Relaxed point defects in PbSr2Ca3S6 (C2/m)

Each is one defect in a periodic cell, named by the atoms that it adds and removes. Nearby atoms may have rearranged, and its site needn't be the most stable one. Unless it was free, the lattice is the bulk crystal's, which may come from another functional.

S in place of one Ca atom (Ca11Pb4S25Sr8, charge +1, atomic moments summing to 0.7 μB), loosely relaxed in r2SCAN+rVV10:
48
Lattice="-5.9479 -6.1808 6.7681 5.9479 -6.1808 -6.7681 8.3275 -6.1808 6.7681" pbc="T T T"
Ca 4.717 -6.254 -3.458
Ca 8.324 -8.217 -3.394
S 2.363 -10.268 -1.772
S 9.538 -10.256 -1.771
S 5.953 -8.216 -1.78
S 2.419 -6.176 -1.794
Sr 3.617 -8.237 -0.06
Sr 7.167 -10.27 0.019
Sr 3.51 -4.093 -0.006
Pb 7.191 -6.22 0.104
S 11.832 -10.437 1.686
S 8.283 -8.129 1.746
S 1.171 -12.341 1.79
S 8.332 -12.328 1.814
S 4.769 -10.262 1.78
S 4.694 -6.188 1.779
S 1.181 -4.112 1.794
S 0.98 -8.333 2.066
S -0.638 -8.646 3.33
Ca 9.513 -14.391 3.391
Ca 5.949 -12.375 3.368
Ca 2.513 -10.433 3.366
Ca 9.555 -10.311 3.408
Ca 5.905 -8.2 3.394
Ca -1.191 -4.182 3.377
Ca 2.375 -6.086 3.47
S -0.053 -10.091 4.719
S 3.515 -8.265 4.936
S 7.136 -14.42 4.978
S 3.57 -12.391 5.006
S 7.137 -10.316 4.98
S -3.61 -8.254 4.983
S 7.125 -6.185 4.958
S 0.053 -6.084 5.053
Sr 8.292 -16.525 6.729
Pb 8.18 -12.265 6.744
Pb -2.357 -6.241 6.651
Sr 4.81 -14.399 6.8
Sr 4.728 -10.281 6.766
Sr 1.201 -8.154 6.79
Sr 8.316 -8.228 6.766
Pb 4.75 -6.187 6.76
S 5.951 -12.304 8.493
S -1.184 -8.257 8.533
S 5.931 -8.265 8.547
S 2.361 -10.28 8.556
Ca -0.01 -10.31 10.144
Ca 3.633 -12.346 10.157

S in place of one Ca atom (Ca11Pb4S25Sr8, charge -1, atomic moments summing to 0.7 μB), loosely relaxed in r2SCAN+rVV10:
48
Lattice="-5.9479 -6.1808 6.7681 5.9479 -6.1808 -6.7681 8.3275 -6.1808 6.7681" pbc="T T T"
Ca 8.382 -8.215 -3.524
S 5.126 -6.652 -2.16
S 6.011 -8.502 -1.934
S 2.362 -10.272 -1.812
S 9.47 -10.261 -1.834
S 2.15 -6.171 -1.716
Sr 3.604 -4.16 -0.096
Pb 3.533 -12.343 -0.009
Sr 7.171 -10.354 0.04
Sr 3.576 -8.191 -0.047
Pb 10.802 -12.36 0.126
S 1.317 -12.355 1.666
S 11.839 -10.22 1.733
S 1.197 -8.223 1.737
S 1.21 -4.128 1.707
S 8.33 -12.346 1.818
S 4.769 -10.264 1.764
S 8.292 -8.223 1.779
S 4.766 -6.157 1.794
Ca -1.268 -4.213 3.232
Ca 2.345 -10.31 3.33
Ca -1.212 -8.229 3.335
Ca 2.384 -6.164 3.349
Ca 9.539 -14.392 3.371
Ca 5.938 -12.352 3.37
Ca 9.542 -10.296 3.37
Ca 5.927 -8.21 3.382
S 7.11 -14.439 4.94
S 3.529 -12.361 4.914
S 7.112 -10.269 4.94
S 3.56 -8.238 4.937
S 0.049 -6.122 4.886
S 0.079 -10.099 5.006
S -3.591 -8.244 4.971
S 7.133 -6.167 4.978
Sr 4.715 -14.414 6.721
Pb 8.29 -12.354 6.714
Sr 4.726 -10.308 6.7
Sr 1.22 -8.139 6.742
Sr 8.29 -16.49 6.808
Pb 1.177 -12.228 6.827
Sr 8.294 -8.216 6.804
S 5.827 -12.384 8.539
S 2.342 -10.296 8.531
S -1.155 -8.257 8.514
S 5.879 -8.329 8.484
Ca 3.541 -12.366 10.16
Ca -0.029 -10.305 10.162

S in place of one Ca atom (Ca11Pb4S25Sr8, charge -3, atomic moments summing to 0.6 μB), loosely relaxed in r2SCAN+rVV10:
48
Lattice="-5.9479 -6.1808 6.7681 5.9479 -6.1808 -6.7681 8.3275 -6.1808 6.7681" pbc="T T T"
Ca 8.349 -8.21 -3.432
Ca 4.782 -6.164 -3.403
S 2.378 -10.288 -1.852
S 9.594 -10.223 -1.808
S 5.972 -8.246 -1.847
S 2.412 -6.202 -1.807
S 1.844 -2.104 -1.726
Sr 3.613 -4.034 -0.177
Pb 10.69 -12.302 0
Sr 0.023 -10.297 0.038
Sr 3.633 -8.259 -0.043
Sr 7.241 -10.175 0.06
Pb -0.026 -6.225 0.113
S 11.836 -10.434 1.688
S 1.306 -8.24 1.696
S 4.788 -6.146 1.73
S 1.226 -4.092 1.735
S 1.158 -12.389 1.765
S 8.294 -12.396 1.763
S 4.839 -10.254 1.775
S 8.446 -8.296 1.89
Ca 5.954 -12.351 3.344
Ca 2.407 -10.356 3.282
Ca 2.413 -6.162 3.31
Ca 9.477 -14.406 3.37
Ca 9.515 -10.375 3.398
Ca 5.965 -8.213 3.368
Ca -1.156 -4.184 3.361
S -1.54 -8.243 4.608
S 3.632 -12.4 4.934
S 3.518 -8.278 4.857
S 7.152 -14.433 4.981
S 7.065 -10.308 4.975
S 7.104 -6.134 4.967
S 0.323 -5.817 5.015
S 0.274 -10.657 5.062
Pb -2.192 -6.367 6.386
Sr 1.039 -8.215 6.529
Pb 1.262 -12.424 6.725
Sr 4.685 -10.263 6.709
Sr 4.841 -14.399 6.831
Sr 8.14 -8.237 6.872
S 5.899 -12.228 8.458
S 2.341 -10.249 8.503
S -1.175 -8.249 8.548
S 5.856 -8.257 8.604
Ca 3.586 -12.351 10.127
Ca 0.01 -10.298 10.107

S in place of one Pb atom (Ca12Pb3S25Sr8, charge +2), loosely relaxed in r2SCAN+rVV10:
48
Lattice="-5.9479 -6.1808 6.7681 5.9479 -6.1808 -6.7681 8.3275 -6.1808 6.7681" pbc="T T T"
Ca 8.374 -8.168 -3.353
Ca 4.81 -6.182 -3.413
S 2.386 -10.334 -1.838
S 9.508 -10.274 -1.836
S 5.955 -8.252 -1.838
S 2.075 -6.18 -1.55
Pb 10.67 -12.362 0.029
Sr 0.005 -10.302 -0.005
Sr 7.142 -10.303 -0.007
Sr 3.57 -8.253 -0.038
Sr 3.569 -4.105 -0.039
Sr 0.005 -2.057 -0.004
S 1.021 -7.935 1.51
S 1.018 -4.429 1.506
S 1.206 -12.36 1.785
S 8.308 -12.359 1.8
S 4.771 -10.273 1.82
S 11.893 -10.329 1.813
S 8.329 -8.251 1.834
S 4.744 -6.177 1.753
Ca 5.9 -8.169 3.342
Ca 9.515 -14.381 3.406
Ca 5.969 -12.361 3.408
Ca 2.426 -10.37 3.413
Ca 9.516 -10.34 3.407
Ca -1.177 -8.213 3.356
Ca 2.365 -6.181 3.355
Ca -1.177 -4.146 3.357
S 0.005 -10.289 4.929
S 3.56 -8.267 4.933
S -3.561 -8.204 4.932
S 3.588 -12.361 5.001
S 0.015 -6.18 4.955
S 7.112 -6.181 4.981
S 7.306 -14.122 5.252
S 7.308 -10.603 5.258
Pb -2.353 -6.179 6.728
Sr 4.752 -14.443 6.781
Pb 1.195 -12.361 6.763
S 8.316 -12.359 6.776
Sr 4.75 -10.277 6.781
Sr 1.196 -8.237 6.762
S 6.34 -12.36 8.241
S 2.382 -10.29 8.6
S -1.178 -8.267 8.587
S 5.946 -8.215 8.581
Ca -0.046 -10.367 10.111
Ca 3.486 -12.359 10.191

S in place of one Pb atom (Ca12Pb3S25Sr8, charge +1, atomic moments summing to 0.7 μB), relaxed in r2SCAN+rVV10:
48
Lattice="-5.9479 -6.1808 6.7681 5.9479 -6.1808 -6.7681 8.3275 -6.1808 6.7681" pbc="T T T"
Ca 4.742 -6.186 -3.389
Ca 8.387 -8.087 -3.304
S 9.456 -10.293 -1.87
S 2.361 -10.323 -1.835
S 5.972 -8.263 -1.83
S 2.405 -6.173 -1.811
Sr 3.584 -4.16 -0.092
Pb 3.575 -12.36 0.009
Pb 10.684 -12.362 0.024
Sr 7.14 -10.295 -0.003
Sr 3.526 -8.21 -0.023
S -0.183 -5.866 0.477
S 0.931 -4.479 1.551
S 1.186 -12.411 1.765
S 8.316 -12.364 1.766
S 4.77 -10.288 1.776
S 11.912 -10.276 1.785
S 1.234 -8.308 1.839
S 8.4 -8.218 1.779
S 4.733 -6.167 1.769
Ca 5.94 -8.21 3.349
Ca 9.487 -14.358 3.429
Ca 5.987 -12.365 3.401
Ca 2.408 -10.343 3.379
Ca 9.53 -10.35 3.396
Ca -1.098 -8.303 3.415
Ca 2.407 -6.285 3.413
Ca -1.234 -4.069 3.495
S 7.106 -14.446 4.944
S 7.124 -10.249 4.921
S -3.55 -8.209 4.922
S 0.008 -6.175 4.948
S 3.612 -12.345 5.021
S 0.033 -10.32 4.987
S 3.573 -8.25 4.992
S 7.1 -6.162 4.985
Sr 4.792 -14.485 6.693
Sr 4.785 -10.248 6.714
Sr 8.295 -8.215 6.69
Sr 8.323 -16.419 6.756
Pb 1.209 -12.353 6.808
Sr 1.181 -8.244 6.779
S 6.383 -12.328 8.321
S 2.431 -10.321 8.537
S -1.257 -8.272 8.532
S 5.97 -8.266 8.548
Ca -0.014 -10.295 10.134
Ca 3.427 -12.351 10.227

Sr in place of one S atom (Ca12Pb4S23Sr9, charge +2, atomic moments summing to 0.7 μB), relaxed in r2SCAN+rVV10:
48
Lattice="-5.9479 -6.1808 6.7681 5.9479 -6.1808 -6.7681 8.3275 -6.1808 6.7681" pbc="T T T"
Ca 8.402 -8.222 -3.364
Ca 4.885 -6.197 -3.433
S 2.624 -6.212 -1.901
S 2.363 -10.302 -1.774
S 6.017 -8.264 -1.81
S 9.655 -10.168 -1.667
S 2.175 -2.172 -1.687
Sr 3.671 -8.279 -0.093
Pb 3.546 -12.378 0.041
Sr 7.167 -10.312 -0.022
Sr 3.558 -4.176 0.034
Pb 10.78 -12.386 0.06
S 1.272 -12.374 1.739
S 8.329 -12.392 1.728
S 4.743 -10.33 1.719
S 8.346 -8.248 1.747
S 11.999 -10.265 1.802
S 4.693 -6.222 1.773
Sr 0.369 -6.778 1.883
S 1.277 -4.143 1.913
Ca 9.541 -14.448 3.311
Ca 5.924 -12.39 3.282
Ca 9.492 -10.343 3.28
Ca 5.937 -8.198 3.301
Ca 2.463 -10.391 3.419
Ca -1.22 -4.073 3.467
Ca -1.561 -8.42 3.733
Ca 2.782 -5.983 3.73
S 0.132 -6.293 4.79
S 7.088 -14.573 4.889
S 0.038 -10.303 4.929
S 6.983 -10.148 4.856
S 3.624 -12.37 5.001
S 3.599 -8.28 4.971
S 7.128 -6.226 4.972
Pb 8.34 -12.307 5.673
Sr 8.322 -16.584 6.687
Pb 1.258 -12.39 6.743
Sr 1.219 -8.296 6.739
Sr 4.844 -14.369 6.829
Sr 4.796 -10.334 6.801
Sr 8.269 -8.326 6.827
S 2.411 -10.344 8.535
S -1.173 -8.277 8.512
S 5.97 -8.269 8.58
S 5.948 -12.415 8.724
Ca 0.042 -10.36 10.085
Ca 3.524 -12.393 10.183

Sr in place of one S atom (Ca12Pb4S23Sr9, charge +4), relaxed in r2SCAN+rVV10:
48
Lattice="-5.9479 -6.1808 6.7681 5.9479 -6.1808 -6.7681 8.3275 -6.1808 6.7681" pbc="T T T"
Ca 8.392 -8.231 -3.406
Ca 4.839 -6.176 -3.429
S 6.035 -8.241 -1.871
S 2.375 -6.209 -1.877
S 2.35 -10.305 -1.8
S 9.686 -10.025 -1.649
Sr 3.761 -8.298 -0.25
Sr 7.169 -10.277 -0.016
Sr 3.53 -4.161 -0.004
Pb 10.793 -12.381 0.185
S 8.314 -12.379 1.738
S 1.247 -12.29 1.697
S 4.668 -10.308 1.701
S 12.015 -10.279 1.792
S 8.324 -8.222 1.751
S 4.349 -6.326 1.815
S 1.201 -4.056 1.811
Sr 0.871 -6.754 2.02
Ca 5.869 -12.414 3.223
Ca 9.523 -14.459 3.292
Ca 9.516 -10.312 3.252
Ca 5.88 -8.241 3.261
Ca -1.168 -4.094 3.41
Ca 2.501 -10.529 3.519
Ca -1.538 -8.34 3.701
Ca 2.954 -6.024 4.103
S 7.073 -10.318 4.802
S 0.232 -6.285 4.779
S 7.139 -14.418 4.868
S 0.025 -10.282 4.871
S 7.041 -6.246 4.888
S 3.62 -8.435 4.999
S -3.773 -8.318 5.03
S 3.605 -12.42 5.072
Pb 8.187 -12.244 6.035
Sr 8.231 -16.653 6.548
Pb 1.276 -12.396 6.731
Sr 1.214 -8.327 6.75
Sr 4.804 -10.365 6.847
Sr 8.257 -8.265 6.775
Pb -2.441 -6.196 6.783
Sr 4.864 -14.352 6.88
S 2.397 -10.372 8.54
S -1.195 -8.287 8.478
S 6.199 -12.446 8.646
S 5.96 -8.244 8.57
Ca -0.013 -10.323 10.057
Ca 3.535 -12.397 10.15

Sr in place of one S atom (Ca12Pb4S23Sr9, charge -2), relaxed in r2SCAN+rVV10:
48
Lattice="-5.9479 -6.1808 6.7681 5.9479 -6.1808 -6.7681 8.3275 -6.1808 6.7681" pbc="T T T"
Ca 8.629 -8.556 -3.691
Ca 4.506 -6.184 -3.722
S 2.361 -10.214 -1.961
S 5.845 -8.472 -1.916
S 2.419 -6.182 -1.872
S 9.571 -10.353 -1.841
Sr 7.133 -10.346 -0.136
Sr 3.577 -8.333 -0.132
Sr 3.582 -4.029 -0.136
Pb 7.115 -6.18 0.879
Pb 1.466 -12.363 1.61
S 8.409 -12.361 1.646
S 11.871 -10.234 1.636
S 1.179 -8.14 1.647
S 1.181 -4.221 1.645
S 4.978 -10.132 1.71
S 8.463 -8.338 1.751
S 4.547 -6.179 1.771
Ca 5.993 -12.363 3.127
Ca 2.673 -9.989 3.084
Ca 9.554 -14.381 3.317
Ca 9.553 -10.344 3.315
Ca -1.226 -8.143 3.303
Ca 2.294 -6.179 3.331
Ca -1.226 -4.22 3.303
Ca 6.01 -8.228 3.352
Sr 1.258 -12.367 4.636
S 7.151 -14.399 4.832
S 7.151 -10.328 4.831
S -0.093 -10.074 4.85
S -3.586 -8.332 4.804
S 7.214 -6.182 4.83
S 3.918 -12.363 4.87
S 3.624 -8.189 4.926
S 0.038 -6.181 4.861
Sr 8.362 -16.394 6.608
Sr 4.808 -14.424 6.645
Sr 4.809 -10.301 6.643
Sr 8.362 -8.331 6.605
Sr 1.19 -8.195 6.633
Pb 8.357 -12.363 6.661
Pb 4.829 -6.182 6.665
S 5.941 -12.362 8.427
S 5.921 -8.309 8.401
S 2.52 -10.205 8.52
S -0.965 -8.413 8.473
Ca 0.063 -10.315 10.12
Ca 3.72 -12.362 10.202

Sr in place of one S atom (Ca12Pb4S23Sr9, charge -4, atomic moments summing to 0.8 μB), loosely relaxed in r2SCAN+rVV10:
48
Lattice="-5.9479 -6.1808 6.7681 5.9479 -6.1808 -6.7681 8.3275 -6.1808 6.7681" pbc="T T T"
Ca 8.424 -8.16 -3.387
Ca 4.815 -6.244 -3.376
S 2.273 -10.305 -1.972
S 6.05 -8.359 -1.888
S 2.554 -6.279 -1.73
S 9.62 -10.195 -1.601
Sr 3.811 -8.682 -0.178
Pb 4.219 -12.2 -0.123
Pb 7.157 -6.237 -0.051
Sr 0.087 -10.438 -0.016
Sr 7.137 -10.394 0.013
Sr 3.678 -3.991 0.016
Sr -0.02 -2.323 0.046
Pb 10.749 -12.374 0.116
Sr 1.314 -6.74 0.832
S 8.313 -8.239 1.67
S 4.578 -6.29 1.673
S 1.124 -12.462 1.804
S 8.339 -12.413 1.814
S 11.942 -10.345 1.772
S 4.794 -10.32 2.001
S 1.517 -4.073 1.959
Ca -1.168 -4.268 3.199
Ca 2.32 -10.314 3.285
Ca 5.889 -8.172 3.295
Ca 9.485 -14.432 3.43
Ca 9.571 -10.383 3.382
Ca -1.303 -8.318 3.435
Ca 6.022 -12.381 3.587
Ca 2.706 -5.969 3.661
S 0.249 -6.327 4.544
S 7.202 -10.023 4.561
S 7.196 -14.704 4.894
S 3.458 -12.299 4.996
S 0.012 -10.29 4.966
S -3.656 -8.409 4.991
S 3.539 -8.208 4.977
S 7.068 -6.28 5.05
Pb 7.084 -11.736 6.689
Sr 4.922 -14.274 6.779
Sr 4.54 -10.184 6.802
Sr 1.11 -8.186 6.768
S 2.263 -10.379 8.541
S 5.903 -8.214 8.607
S -1.078 -8.347 8.766
S 5.675 -12.536 8.952
Ca 0.02 -10.394 10.191
Ca 3.432 -12.468 10.258

Sr in place of one S atom (Ca12Pb4S23Sr9, charge +3, atomic moments summing to 0.2 μB), relaxed in r2SCAN+rVV10:
48
Lattice="-5.9479 -6.1808 6.7681 5.9479 -6.1808 -6.7681 8.3275 -6.1808 6.7681" pbc="T T T"
Ca 8.383 -8.225 -3.378
Ca 4.833 -6.19 -3.435
S 2.393 -6.184 -1.922
S 2.371 -10.311 -1.8
S 5.982 -8.243 -1.827
S 9.684 -10.125 -1.667
S 2.149 -2.167 -1.692
Sr 3.65 -8.282 -0.111
Pb 3.535 -12.372 0.034
Sr 7.166 -10.295 -0.029
Sr 3.55 -4.178 0.03
Pb 10.775 -12.378 0.072
Sr -0.051 -2.124 0.069
S 1.248 -12.371 1.738
S 8.319 -12.386 1.739
S 4.731 -10.315 1.71
S 8.349 -8.228 1.738
S 12.003 -10.258 1.785
S 4.705 -6.227 1.759
S 1.266 -4.211 1.893
Sr 0.467 -6.906 2.083
Ca 5.885 -12.405 3.232
Ca 9.513 -10.311 3.222
Ca 9.546 -14.47 3.28
Ca 5.949 -8.216 3.29
Ca 2.46 -10.423 3.417
Ca -1.207 -4.084 3.45
Ca -1.61 -8.42 3.744
Ca 2.857 -5.948 3.759
S 7.105 -10.305 4.812
S 0.148 -6.281 4.841
S 7.169 -14.417 4.871
S 0.007 -10.296 4.903
S 3.614 -8.299 4.945
S 3.629 -12.376 4.989
S 7.118 -6.23 4.964
Pb 8.291 -12.258 6.002
Sr 8.334 -16.583 6.668
Pb 1.25 -12.388 6.733
Sr 1.224 -8.303 6.734
Sr 4.848 -14.348 6.821
Sr 4.788 -10.338 6.784
S 2.42 -10.352 8.524
S -1.187 -8.293 8.497
S 5.968 -8.272 8.564
S 6.034 -12.429 8.68
Ca 0.063 -10.328 10.083
Ca 3.538 -12.387 10.168

Sr in place of one S atom (Ca12Pb4S23Sr9, charge +1, atomic moments summing to 0.2 μB), relaxed in r2SCAN+rVV10:
48
Lattice="-5.9479 -6.1808 6.7681 5.9479 -6.1808 -6.7681 8.3275 -6.1808 6.7681" pbc="T T T"
Ca 8.418 -8.205 -3.351
Ca 4.904 -6.197 -3.436
S 2.728 -6.209 -1.885
S 2.356 -10.29 -1.767
S 6.024 -8.259 -1.799
S 9.634 -10.187 -1.673
S 2.201 -2.171 -1.686
Sr 3.66 -8.274 -0.08
Pb 3.555 -12.381 0.038
Pb 10.776 -12.384 0.042
Sr 7.163 -10.309 -0.025
Sr 3.548 -4.18 0.042
Sr -0.049 -2.155 0.06
S 8.347 -12.392 1.645
S 1.28 -12.365 1.742
S 4.758 -10.335 1.731
S 11.992 -10.273 1.808
S 8.344 -8.261 1.758
Sr 0.321 -6.691 1.758
S 4.684 -6.229 1.789
S 1.286 -4.093 1.959
Ca 9.519 -14.409 3.313
Ca 5.993 -12.391 3.317
Ca 9.477 -10.393 3.313
Ca 5.942 -8.208 3.322
Ca 2.466 -10.375 3.421
Ca -1.234 -4.059 3.482
Ca -1.528 -8.417 3.711
Ca 2.732 -6.008 3.721
S 0.099 -6.282 4.79
S 7.017 -14.672 4.894
S 0.049 -10.31 4.944
S 6.957 -10.098 4.917
S 3.63 -12.365 5.011
S 3.595 -8.279 4.981
S 7.147 -6.229 4.974
Pb 8.374 -12.389 5.489
Sr 8.315 -16.566 6.691
Sr 1.214 -8.294 6.733
Sr 4.846 -14.379 6.836
Pb 1.264 -12.39 6.753
Sr 4.804 -10.334 6.816
S 2.403 -10.34 8.536
S -1.165 -8.266 8.513
S 5.972 -8.262 8.587
S 5.902 -12.403 8.757
Ca 0.025 -10.385 10.08
Ca 3.518 -12.395 10.194

Sr in place of one S atom (Ca12Pb4S23Sr9, charge -1, atomic moments summing to 0.4 μB), loosely relaxed in r2SCAN+rVV10:
48
Lattice="-5.9479 -6.1808 6.7681 5.9479 -6.1808 -6.7681 8.3275 -6.1808 6.7681" pbc="T T T"
Ca 8.586 -8.609 -3.665
Ca 4.528 -6.181 -3.667
S 2.373 -10.2 -1.966
S 5.864 -8.438 -1.938
S 2.421 -6.182 -1.876
S 9.558 -10.354 -1.814
Sr 7.106 -10.349 -0.126
Sr 3.584 -8.323 -0.142
Sr 3.585 -4.04 -0.143
Pb 7.112 -6.181 0.781
Pb 1.556 -12.361 1.505
S 8.402 -12.364 1.645
S 11.911 -10.258 1.641
S 1.191 -8.125 1.637
S 1.191 -4.236 1.636
S 4.923 -10.156 1.709
S 8.407 -8.284 1.774
S 4.654 -6.181 1.806
Ca 5.987 -12.363 3.135
Ca 2.638 -9.935 3.104
Ca 9.554 -14.38 3.309
Ca 9.553 -10.348 3.307
Ca -1.219 -8.139 3.302
Ca 2.308 -6.181 3.34
Ca -1.219 -4.224 3.303
Ca 5.985 -8.259 3.378
Sr 1.329 -12.363 4.581
S 7.146 -14.383 4.824
S 7.146 -10.342 4.824
S -0.083 -10.108 4.828
S -3.576 -8.347 4.8
S 7.191 -6.181 4.825
S 3.941 -12.362 4.909
S 0.042 -6.182 4.86
S 3.609 -8.189 4.953
Sr 8.356 -16.367 6.563
Sr 8.357 -8.357 6.563
Sr 1.158 -8.195 6.641
Sr 4.812 -14.431 6.673
Pb 8.339 -12.362 6.654
Sr 4.812 -10.293 6.673
Pb 4.831 -6.182 6.671
S 5.937 -12.361 8.436
S 5.963 -8.286 8.41
S 2.459 -10.26 8.543
S -1.025 -8.389 8.475
Ca 0.037 -10.285 10.147
Ca 3.73 -12.363 10.237

Sr in place of one S atom (Ca12Pb4S23Sr9, charge -3, atomic moments summing to 0.3 μB), loosely relaxed in r2SCAN+rVV10:
48
Lattice="-5.9479 -6.1808 6.7681 5.9479 -6.1808 -6.7681 8.3275 -6.1808 6.7681" pbc="T T T"
Ca 8.422 -8.221 -3.369
Ca 4.833 -6.241 -3.377
S 6.075 -8.363 -1.862
S 2.435 -10.41 -1.843
S 9.616 -10.218 -1.65
S 2.58 -6.3 -1.735
Sr 3.821 -8.485 -0.153
Pb 3.612 -12.368 0.014
Sr 0.054 -10.448 -0.019
Sr 3.636 -4.094 0.008
Pb 10.803 -12.364 0.082
Sr 7.231 -10.336 0.082
Sr 1.109 -6.8 0.751
S 8.398 -8.193 1.674
S 4.554 -6.229 1.729
S 1.189 -12.494 1.764
S 8.379 -12.447 1.83
S 4.788 -10.38 1.788
S 11.962 -10.343 1.807
S 1.439 -4.143 1.978
Ca 5.852 -8.096 3.233
Ca -1.135 -4.25 3.237
Ca 2.318 -10.241 3.255
Ca 9.61 -10.418 3.424
Ca 9.535 -14.473 3.473
Ca 6.028 -12.379 3.546
Ca -1.168 -8.289 3.494
Ca 2.499 -6.053 3.685
S 7.168 -9.942 4.395
S 7.21 -14.741 4.897
S 3.444 -12.288 4.944
S 0.034 -10.326 4.985
S 3.548 -8.207 4.95
S 7.115 -6.276 4.997
S -3.589 -8.354 5.055
S 0.038 -6.188 5.086
Pb 7.119 -11.576 6.429
Pb 1.254 -12.425 6.708
Sr 4.966 -14.258 6.753
Sr 4.512 -10.159 6.798
Sr 8.268 -8.515 6.77
Sr 1.221 -8.284 6.796
S 2.313 -10.395 8.618
S -1.11 -8.263 8.598
S 5.919 -8.223 8.633
S 5.876 -12.554 8.893
Ca 3.538 -12.464 10.213
Ca -0.006 -10.404 10.171

Ca in place of one S atom (Ca13Pb4S23Sr8, charge +2), loosely relaxed in r2SCAN+rVV10:
48
Lattice="-5.9479 -6.1808 6.7681 5.9479 -6.1808 -6.7681 8.3275 -6.1808 6.7681" pbc="T T T"
Ca 8.362 -8.212 -3.364
Ca 4.828 -6.212 -3.435
S 2.428 -6.202 -1.962
S 2.346 -10.292 -1.783
S 5.939 -8.24 -1.777
S 9.64 -10.18 -1.704
Pb 3.526 -12.375 0.034
Sr 7.149 -10.31 -0.027
Sr 3.532 -8.231 -0.011
Sr 3.528 -4.192 0.037
Pb 10.753 -12.381 0.057
S 1.235 -12.362 1.742
S 8.302 -12.392 1.737
S 4.713 -10.303 1.719
S 8.354 -8.249 1.744
S 11.918 -10.321 1.778
S 4.779 -6.201 1.768
S 1.24 -4.139 1.897
Ca 0.276 -6.596 2.152
Ca 9.532 -14.477 3.26
Ca 5.897 -12.371 3.269
Ca 9.463 -10.331 3.281
Ca 5.973 -8.235 3.332
Ca 2.402 -10.35 3.399
Ca -1.262 -4.028 3.486
Ca -1.517 -8.489 3.645
Ca 2.813 -6.055 3.675
S 7.133 -14.461 4.826
S 0.112 -6.278 4.841
S 7.095 -10.285 4.86
S 3.61 -12.361 4.969
S -0.015 -10.35 4.968
S 3.62 -8.315 4.982
S 7.132 -6.189 4.994
S -3.726 -8.338 5.056
Pb 8.427 -12.521 6.054
Sr 8.333 -16.474 6.75
Sr 1.207 -8.298 6.735
Sr 4.832 -14.366 6.806
Pb 1.246 -12.393 6.754
Sr 4.816 -10.363 6.769
Sr 8.277 -8.303 6.795
S 2.421 -10.35 8.514
S -1.203 -8.284 8.503
S 5.962 -8.275 8.552
S 5.975 -12.41 8.688
Ca 0.061 -10.337 10.085
Ca 3.534 -12.387 10.181

Ca in place of one S atom (Ca13Pb4S23Sr8, charge +4), relaxed in r2SCAN+rVV10:
48
Lattice="-5.9479 -6.1808 6.7681 5.9479 -6.1808 -6.7681 8.3275 -6.1808 6.7681" pbc="T T T"
Ca 8.567 -8.59 -3.55
Ca 4.302 -6.181 -3.54
S 5.889 -8.347 -2.156
S 9.504 -10.353 -1.804
S 2.405 -10.284 -1.812
S 2.307 -6.182 -1.796
Sr 7.136 -10.279 -0.085
Sr 3.617 -8.227 -0.113
Sr 3.617 -4.136 -0.113
Pb 7.133 -6.18 0.89
S 8.367 -12.361 1.669
S 11.872 -10.265 1.655
S 4.832 -10.234 1.659
S 1.217 -8.21 1.674
S 1.215 -4.153 1.676
S 8.336 -8.249 1.878
S 4.743 -6.18 1.902
Ca 6.041 -12.362 3.19
Ca 2.619 -9.954 3.218
Ca -1.266 -8.169 3.213
Ca -1.269 -4.195 3.213
Ca 9.503 -14.379 3.357
Ca 9.503 -10.345 3.357
Ca 2.293 -6.182 3.368
Ca 5.942 -8.273 3.466
S 3.686 -12.363 4.605
S -0.058 -10.198 4.612
S 7.108 -14.372 4.903
Ca 1.186 -12.364 4.869
S 7.107 -10.353 4.902
S -3.542 -8.26 4.954
S 3.556 -8.19 4.964
S -0.144 -6.182 4.985
S 7.217 -6.183 4.983
Sr 8.282 -16.329 6.607
Sr 8.282 -8.396 6.608
Pb -2.308 -6.183 6.611
Sr 4.719 -14.391 6.661
Pb 8.259 -12.362 6.689
Sr 4.718 -10.333 6.661
Sr 1.189 -8.266 6.684
Pb 4.77 -6.181 6.71
S 5.849 -12.363 8.439
S -1.115 -8.311 8.429
S 5.925 -8.279 8.424
S 2.389 -10.294 8.647
Ca 3.667 -12.363 10.239
Ca -0.004 -10.272 10.235

Ca in place of one S atom (Ca13Pb4S23Sr8, charge -2), loosely relaxed in r2SCAN+rVV10:
48
Lattice="-5.9479 -6.1808 6.7681 5.9479 -6.1808 -6.7681 8.3275 -6.1808 6.7681" pbc="T T T"
Ca 8.599 -8.515 -3.676
Ca 4.525 -6.181 -3.72
S 2.383 -10.187 -1.984
S 5.902 -8.393 -1.881
S 2.416 -6.182 -1.87
S 9.569 -10.344 -1.839
Sr 7.131 -10.345 -0.128
Sr 3.589 -8.337 -0.133
Sr 3.59 -4.023 -0.133
Pb 7.134 -6.181 0.644
Pb 1.45 -12.362 1.586
S 11.859 -10.228 1.639
S 8.386 -12.362 1.657
S 4.971 -10.137 1.719
S 1.21 -8.138 1.653
S 1.21 -4.226 1.652
S 8.409 -8.251 1.766
S 4.698 -6.179 1.778
Ca 2.65 -10.03 3.092
Ca 5.938 -12.362 3.154
Ca 9.537 -14.384 3.312
Ca 9.536 -10.343 3.311
Ca -1.194 -8.173 3.312
Ca 2.339 -6.181 3.327
Ca -1.192 -4.19 3.312
Ca 6.006 -8.242 3.369
Ca 1.243 -12.364 4.508
S 7.134 -14.382 4.844
S 7.134 -10.344 4.843
S -3.566 -8.359 4.782
S 7.193 -6.181 4.834
S 3.787 -12.362 4.916
S -0.044 -10.153 4.886
S 3.621 -8.2 4.928
S 0.066 -6.182 4.852
Sr 8.377 -16.405 6.605
Sr 8.376 -8.321 6.603
Sr 1.184 -8.198 6.641
Sr 4.801 -14.413 6.66
Pb 8.371 -12.363 6.677
Sr 4.802 -10.31 6.66
Pb 4.841 -6.182 6.66
S 5.955 -12.361 8.45
S 5.91 -8.315 8.407
S 2.462 -10.293 8.534
S -0.977 -8.406 8.486
Ca 0.058 -10.301 10.137
Ca 3.735 -12.362 10.238
